Relaxed structures from a DFT study of the bcc W(110) / 7 atomic planes of Ta-terminated rock-salt TaN(111) / bcc W(110) junction

They can include metastable forms and reference structures, such as a clean host or a free molecule. Learned potentials proposed many of the starting structures, and made any amorphous part.

The stack (N15Ta20W60), relaxed in r2SCAN under constraints:
95
Lattice="5.4542 0 0 -2.7271 7.7657 0 0 0 44" pbc="T T F"
W 0.909 1.294 6.5
W 3.636 1.294 6.5
W 0 3.883 6.5
W 2.727 3.883 6.5
W -0.909 6.471 6.5
W 1.818 6.471 6.5
W 0 0 8.746
W 2.727 0 8.746
W -0.909 2.589 8.746
W 1.818 2.589 8.746
W -1.818 5.177 8.746
W 0.909 5.177 8.746
W 0.91 1.293 10.993
W 3.638 1.291 11.001
W -0.001 3.883 11.001
W 2.726 3.883 10.994
W -0.908 6.472 10.998
W 1.818 6.469 10.992
W -0.906 2.588 13.227
W 1.82 2.584 13.239
W 0.907 5.181 13.238
W 3.622 5.185 13.232
W -2.714 7.761 13.235
W 0.005 7.764 13.228
W 0.967 1.33 15.495
W 3.708 1.261 15.484
W 2.667 3.807 15.502
W -0.043 3.949 15.465
W -0.946 6.474 15.507
W 1.824 6.467 15.495
Ta 0.168 0.137 17.794
Ta 3.129 4.958 17.84
Ta 2.871 1.72 17.944
Ta 0.432 3.165 17.945
Ta 0.316 6.32 17.94
N 4.715 1.743 19.074
N -0.626 4.672 19.096
N 2.167 0.128 19.153
N 2.287 3.357 19.229
N 2.232 6.425 19.248
Ta 1.132 1.71 20.316
Ta 1.206 4.847 20.25
Ta -1.33 6.303 20.351
Ta 4.064 0.256 20.507
Ta 4.066 3.248 20.557
N 2.879 1.706 21.611
N 2.986 4.912 21.647
N 0.522 0.083 21.668
N 0.63 3.289 21.701
N 0.393 6.381 21.656
Ta -0.558 1.747 22.757
Ta -0.554 4.741 22.805
Ta 2.377 3.283 22.996
Ta 2.111 6.458 22.966
Ta 2.304 0.149 23.062
N 1.22 1.638 24.082
N -1.449 6.337 24.066
N 4.134 0.324 24.218
N 4.246 3.254 24.239
N 1.343 4.866 24.161
Ta 3.075 1.831 25.367
Ta 0.636 3.275 25.369
Ta 0.468 6.44 25.374
Ta 0.381 0.04 25.474
Ta 3.343 4.86 25.52
W 3.558 1.055 27.849
W 0.847 1.196 27.811
W -0.193 3.744 27.83
W 2.547 3.673 27.819
W -1.037 6.303 27.819
W 1.733 6.296 27.807
W 1.694 2.42 30.075
W 4.42 2.415 30.087
W 0.782 5.006 30.086
W 3.501 5.008 30.079
W -0.12 7.589 30.076
W 2.619 7.585 30.082
W 0.788 1.122 32.32
W 3.515 1.122 32.313
W -0.125 3.713 32.313
W 2.604 3.712 32.321
W -1.031 6.301 32.322
W 1.695 6.298 32.317
W 1.695 2.416 34.568
W 4.422 2.416 34.568
W 0.786 5.005 34.568
W 3.513 5.005 34.568
W -0.123 7.594 34.568
W 2.604 7.594 34.568
W 0.786 1.122 36.814
W 3.513 1.122 36.814
W -0.123 3.711 36.814
W 2.604 3.711 36.814
W -1.032 6.299 36.814
W 1.695 6.299 36.814

The stack (N15Ta20W60), relaxed in r2SCAN under constraints:
95
Lattice="5.4542 0 0 -2.7271 7.7657 0 0 0 44" pbc="T T F"
W 0.909 1.294 6.5
W 3.636 1.294 6.5
W 0 3.883 6.5
W 2.727 3.883 6.5
W -0.909 6.471 6.5
W 1.818 6.471 6.5
W 0 0 8.746
W 2.727 0 8.746
W -0.909 2.589 8.746
W 1.818 2.589 8.746
W -1.818 5.177 8.746
W 0.909 5.177 8.746
W 0.912 1.296 10.997
W 3.636 1.293 10.994
W 0.001 3.882 10.991
W 2.729 3.882 11.002
W -0.909 6.47 11.002
W 1.817 6.473 10.994
W 2.722 0.001 13.236
W 5.443 0.005 13.228
W -0.897 2.583 13.235
W 1.82 2.588 13.227
W -1.815 5.176 13.228
W 0.912 5.172 13.241
W 0.875 1.294 15.503
W 3.651 1.293 15.473
W 2.796 3.839 15.496
W 0.065 3.932 15.496
W 1.753 6.401 15.495
W -0.961 6.535 15.487
Ta -0.716 2.783 17.801
Ta 2.258 7.576 17.817
Ta 2.146 1.253 17.917
Ta 2.021 4.403 17.958
Ta -0.428 5.827 17.98
N 1.152 2.773 19.047
N 3.882 4.371 19.145
N 4.188 1.256 19.248
N 1.467 6.052 19.239
N -1.503 7.451 19.156
Ta 0.355 7.517 20.249
Ta 3.011 2.753 20.316
Ta 0.36 4.409 20.307
Ta 0.533 1.315 20.532
Ta 3.264 5.947 20.565
N -0.614 2.879 21.588
N 2.156 4.353 21.604
N -0.2 5.965 21.712
N 2.167 7.524 21.651
N 2.513 1.196 21.757
Ta 1.311 2.699 22.801
Ta -1.351 7.453 22.804
Ta -1.412 4.502 22.851
Ta 1.529 5.922 23.041
Ta 4.253 1.31 23.07
N 0.429 4.255 24.038
N 3.156 2.89 24.081
N 0.668 1.228 24.214
N 0.504 7.526 24.183
N -2.037 6.018 24.285
Ta 2.27 4.5 25.34
Ta -0.432 2.761 25.447
Ta -0.178 5.884 25.388
Ta 2.413 1.337 25.453
Ta 2.495 7.545 25.521
W 0.99 1.259 27.849
W 3.766 1.261 27.846
W 2.895 3.784 27.822
W 0.171 3.899 27.791
W 1.851 6.379 27.831
W -0.872 6.492 27.853
W -0.795 2.551 30.093
W 1.923 2.557 30.088
W -1.715 5.139 30.086
W 1.01 5.142 30.081
W -2.64 7.736 30.1
W 0.095 7.732 30.099
W 1.01 1.262 32.33
W 3.735 1.261 32.33
W 0.101 3.85 32.33
W 2.829 3.849 32.322
W -0.81 6.438 32.324
W 1.917 6.437 32.331
W -0.808 2.555 34.579
W 1.919 2.555 34.579
W -1.717 5.144 34.579
W 1.01 5.144 34.579
W -2.626 7.732 34.579
W 0.101 7.732 34.579
W 1.01 1.261 36.825
W 3.737 1.261 36.825
W 0.101 3.849 36.825
W 2.828 3.849 36.825
W -0.808 6.438 36.825
W 1.919 6.438 36.825

The stack (N15Ta20W60), relaxed in r2SCAN under constraints:
95
Lattice="5.4542 0 0 -2.7271 7.7657 0 0 0 44" pbc="T T F"
W 0.909 1.294 6.5
W 3.636 1.294 6.5
W 0 3.883 6.5
W 2.727 3.883 6.5
W -0.909 6.471 6.5
W 1.818 6.471 6.5
W 0 0 8.746
W 2.727 0 8.746
W -0.909 2.589 8.746
W 1.818 2.589 8.746
W -1.818 5.177 8.746
W 0.909 5.177 8.746
W 0.907 1.295 11.001
W 3.635 1.293 10.994
W 0 3.885 10.994
W 2.725 3.883 10.994
W -0.909 6.472 10.995
W 1.819 6.471 11.003
W 1.812 2.589 13.225
W 4.531 2.593 13.224
W -1.806 5.174 13.232
W 0.913 5.179 13.236
W -2.726 7.762 13.238
W 0 7.765 13.244
W 3.568 1.236 15.493
W 0.845 1.348 15.471
W -0.02 3.881 15.475
W 2.756 3.883 15.478
W 1.885 6.407 15.502
W -0.84 6.522 15.533
Ta 4.214 2.404 17.803
Ta 1.541 0.742 17.936
Ta 1.404 3.962 17.871
Ta -1.44 5.385 17.877
Ta 1.262 7.124 17.984
N 5.136 0.877 19.039
N 2.223 2.385 19.141
N -0.34 3.852 19.111
N 2.147 5.514 19.243
N -0.577 6.879 19.286
Ta 3.247 0.78 20.283
Ta 3.245 3.935 20.254
Ta 0.368 2.31 20.521
Ta 0.303 5.323 20.524
Ta -2.419 7.126 20.47
N 1.519 0.821 21.612
N 1.505 3.82 21.567
N 3.886 2.383 21.673
N -1.622 5.504 21.736
N 1.151 6.977 21.719
Ta 4.984 0.807 22.759
Ta -0.475 3.939 22.792
Ta 2.004 5.377 23.008
Ta -0.644 7.031 23.017
Ta 2.074 2.375 23.074
N 3.187 0.911 24.085
N 3.18 3.88 24.076
N 0.217 2.309 24.169
N 2.876 6.995 24.177
N 0.145 5.395 24.278
Ta 1.292 0.684 25.344
Ta 1.14 3.875 25.408
Ta 1.015 7.026 25.365
Ta 3.978 2.435 25.507
Ta -1.721 5.407 25.523
W 3.477 1.262 27.83
W 0.763 1.397 27.838
W -0.129 3.921 27.822
W 1.793 6.466 27.828
W -0.939 6.558 27.828
W 2.647 3.919 27.852
W 2.635 0.033 30.083
W 5.362 0.037 30.096
W 1.719 2.628 30.089
W 4.439 2.632 30.096
W 0.817 5.215 30.097
W 3.554 5.21 30.089
W 0.814 1.331 32.323
W 3.54 1.334 32.33
W -0.092 3.922 32.328
W 2.633 3.92 32.331
W -1.002 6.509 32.333
W 1.726 6.508 32.323
W 2.633 0.038 34.579
W 5.36 0.038 34.579
W 1.724 2.626 34.579
W 4.451 2.626 34.579
W 0.815 5.215 34.579
W 3.542 5.215 34.579
W 0.815 1.332 36.825
W 3.542 1.332 36.825
W -0.094 3.921 36.825
W 2.633 3.921 36.825
W -1.003 6.509 36.825
W 1.724 6.509 36.825

One of the parted halves (N15Ta20W30), relaxed in r2SCAN with the first 12 atoms held:
65
Lattice="5.4542 0 0 -2.7271 7.7657 0 0 0 44" pbc="T T F"
W 0.909 1.294 6.5
W 3.636 1.294 6.5
W 0 3.883 6.5
W 2.727 3.883 6.5
W -0.909 6.471 6.5
W 1.818 6.471 6.5
W 0 0 8.746
W 2.727 0 8.746
W -0.909 2.589 8.746
W 1.818 2.589 8.746
W -1.818 5.177 8.746
W 0.909 5.177 8.746
W 0.912 1.296 10.996
W 3.636 1.293 10.995
W 0.002 3.883 10.991
W 2.73 3.882 11.002
W -0.909 6.471 11.003
W 1.817 6.473 10.993
W 2.723 0.001 13.233
W 5.444 0.006 13.229
W -0.895 2.582 13.235
W 1.82 2.589 13.23
W -1.814 5.177 13.228
W 0.914 5.173 13.241
W 0.881 1.293 15.499
W 3.657 1.296 15.47
W 2.803 3.837 15.496
W 0.074 3.945 15.498
W 1.755 6.411 15.496
W -0.965 6.53 15.49
Ta -0.685 2.818 17.792
Ta 2.292 7.604 17.807
Ta 2.182 1.313 17.917
Ta 2.092 4.432 17.982
Ta -0.361 5.865 17.989
N 1.17 2.789 19.018
N -1.449 7.532 19.086
N 4.198 1.289 19.243
N -1.463 4.445 19.181
N 1.522 6.097 19.25
Ta 3.06 2.843 20.298
Ta 0.494 4.411 20.306
Ta 0.393 7.537 20.289
Ta 0.557 1.357 20.519
Ta -2.104 6.11 20.521
N -0.578 2.923 21.576
N 2.156 7.583 21.616
N 2.352 4.455 21.676
N -0.199 5.9 21.749
N 2.553 1.286 21.751
Ta 1.352 2.757 22.802
Ta -1.319 7.51 22.765
Ta -1.251 4.416 23.046
Ta 4.294 1.338 23.089
Ta 1.568 6.002 23.07
N 3.112 2.83 24.095
N 0.669 4.397 24.146
N 0.444 7.575 24.131
N 0.801 1.244 24.229
N -1.947 6.063 24.256
Ta -0.294 2.9 25.268
Ta 2.518 4.448 25.342
Ta 2.456 7.541 25.304
Ta -0.179 5.977 25.416
Ta 2.498 1.351 25.474

One of the parted halves (W30), relaxed in r2SCAN with the first 12 atoms held:
30
Lattice="5.4542 0 0 -2.7271 7.7657 0 0 0 44" pbc="T T F"
W -0.808 2.555 34.579
W 1.919 2.555 34.579
W -1.717 5.144 34.579
W 1.01 5.144 34.579
W -2.626 7.732 34.579
W 0.101 7.732 34.579
W 1.01 1.261 36.825
W 3.737 1.261 36.825
W 0.101 3.849 36.825
W 2.828 3.849 36.825
W -0.808 6.438 36.825
W 1.919 6.438 36.825
W 1.01 1.261 27.907
W 3.737 1.261 27.907
W 0.102 3.85 27.907
W 2.829 3.85 27.906
W -0.808 6.438 27.906
W 1.919 6.438 27.906
W -0.808 2.555 30.078
W 1.919 2.555 30.078
W -1.717 5.144 30.078
W 1.01 5.144 30.078
W -2.626 7.732 30.078
W 0.101 7.733 30.078
W 1.01 1.261 32.329
W 3.737 1.261 32.33
W 0.101 3.85 32.33
W 2.828 3.85 32.33
W -0.808 6.438 32.33
W 1.919 6.438 32.33
